Relaxed surfaces of HfCa2O4 (Pbam)

Miller indices refer to the conventional cell with roughly a = 5.8 Å, b = 9.7 Å, c = 3.3 Å. A slab's termination, or an adsorbate's site, needn't be the most stable one. Unless it was free, the lattice is the bulk crystal's, which may come from another functional.

A (010) slab (4 Ca, 2 Hf and 8 O atoms), relaxed in r2SCAN:
14
Lattice="3.263 0 0 0 5.7093 0 0 0 23.7545" pbc="T T F"
O 0 1.818 7.636
Ca 1.632 0.482 7.879
O 1.632 4.199 8.95
Hf 0 2.891 9.36
O 1.632 1.609 9.931
O 0 3.655 11.285
Ca 1.632 5.328 11.278
O 0 0.801 12.47
Ca 1.632 2.473 12.476
O 1.632 4.464 13.823
Hf 0 0.036 14.395
O 1.632 1.345 14.804
Ca 1.632 3.337 15.876
O 0 4.673 16.118

A (010) slab with H added as an adsorbate (8 Ca, 1 H, 4 Hf and 16 O atoms, net moment 0.8 μB), relaxed in r2SCAN with the first 18 atoms held:
29
Lattice="-6.526 0 0 -3.263 -5.7093 0 0 0 23.7545" pbc="T T F"
O -6.526 -3.891 6.386
O -3.263 -3.891 6.386
Ca -8.158 -5.227 6.629
Ca -4.895 -5.227 6.629
O -4.895 -1.51 7.7
O -1.632 -1.51 7.7
Hf -6.526 -2.818 8.11
Hf -3.263 -2.818 8.11
O -8.158 -4.1 8.681
O -4.895 -4.1 8.681
O -6.526 -2.054 10.035
O -3.263 -2.054 10.035
Ca -4.895 -0.382 10.028
Ca -1.632 -0.382 10.028
O -6.526 -4.908 11.22
O -3.263 -4.908 11.22
Ca -8.158 -3.236 11.226
Ca -4.895 -3.236 11.226
O -4.951 -1.258 12.617
O -1.576 -1.258 12.617
Hf -3.263 -5.644 13.071
Hf -6.526 -5.695 13.167
O -8.155 -4.368 13.515
O -4.897 -4.368 13.515
Ca -4.863 -2.49 14.766
Ca -1.664 -2.489 14.766
O -3.264 -1.074 14.837
O -6.526 -0.951 15.052
H -6.528 -0.314 15.784

A (010) slab with H added as an adsorbate (8 Ca, 1 H, 4 Hf and 16 O atoms, net moment 1 μB), relaxed in r2SCAN with the first 18 atoms held:
29
Lattice="-6.526 0 0 -3.263 -5.7093 0 0 0 23.7545" pbc="T T F"
O -6.526 -3.891 6.386
O -3.263 -3.891 6.386
Ca -8.158 -5.227 6.629
Ca -4.895 -5.227 6.629
O -4.895 -1.51 7.7
O -1.632 -1.51 7.7
Hf -6.526 -2.818 8.11
Hf -3.263 -2.818 8.11
O -8.158 -4.1 8.681
O -4.895 -4.1 8.681
O -6.526 -2.054 10.035
O -3.263 -2.054 10.035
Ca -4.895 -0.382 10.028
Ca -1.632 -0.382 10.028
O -6.526 -4.908 11.22
O -3.263 -4.908 11.22
Ca -8.158 -3.236 11.226
Ca -4.895 -3.236 11.226
O -4.894 -1.223 12.397
O -1.632 -1.312 12.59
Hf -6.471 -0.127 13.088
Hf -3.318 -0.127 13.088
O -4.894 -4.383 13.484
O -8.158 -4.544 13.737
H -4.895 -3.928 14.333
Ca -1.631 -2.414 14.826
O -6.531 -0.955 14.911
O -3.258 -0.955 14.911
Ca -4.894 -0.182 16.036
